Relaxed crystal structures

Na2PdP2 (P4/mbm), relaxed in r2SCAN+rVV10:
{"group": "P4/mbm", "cell": {"a": 6.115, "c": 4.679}, "sites": [["Na", "4h", 0.3246, 0.8246, 0.5], ["Pd", "2a", 0, 0, 0], ["P", "4g", 0.1302, 0.6302, 0]]}

Au2PbP2 (Cmcm), relaxed in r2SCAN+rVV10:
{"group": "Cmcm", "cell": {"a": 3.251, "b": 11.397, "c": 11.244}, "sites": [["Au", "4a", 0, 0, 0], ["Au", "4c", 0, 0.2232, 0.25], ["Pb", "4c", 0, 0.4763, 0.25], ["P", "8f", 0, 0.2015, 0.044]]}

Au2HgP2 (Cmcm), relaxed in r2SCAN+rVV10:
{"group": "Cmcm", "cell": {"a": 3.238, "b": 11.333, "c": 11.242}, "sites": [["Au", "4a", 0, 0, 0], ["Au", "4c", 0, 0.225, 0.25], ["Hg", "4c", 0, 0.4813, 0.25], ["P", "8f", 0, 0.202, 0.0433]]}
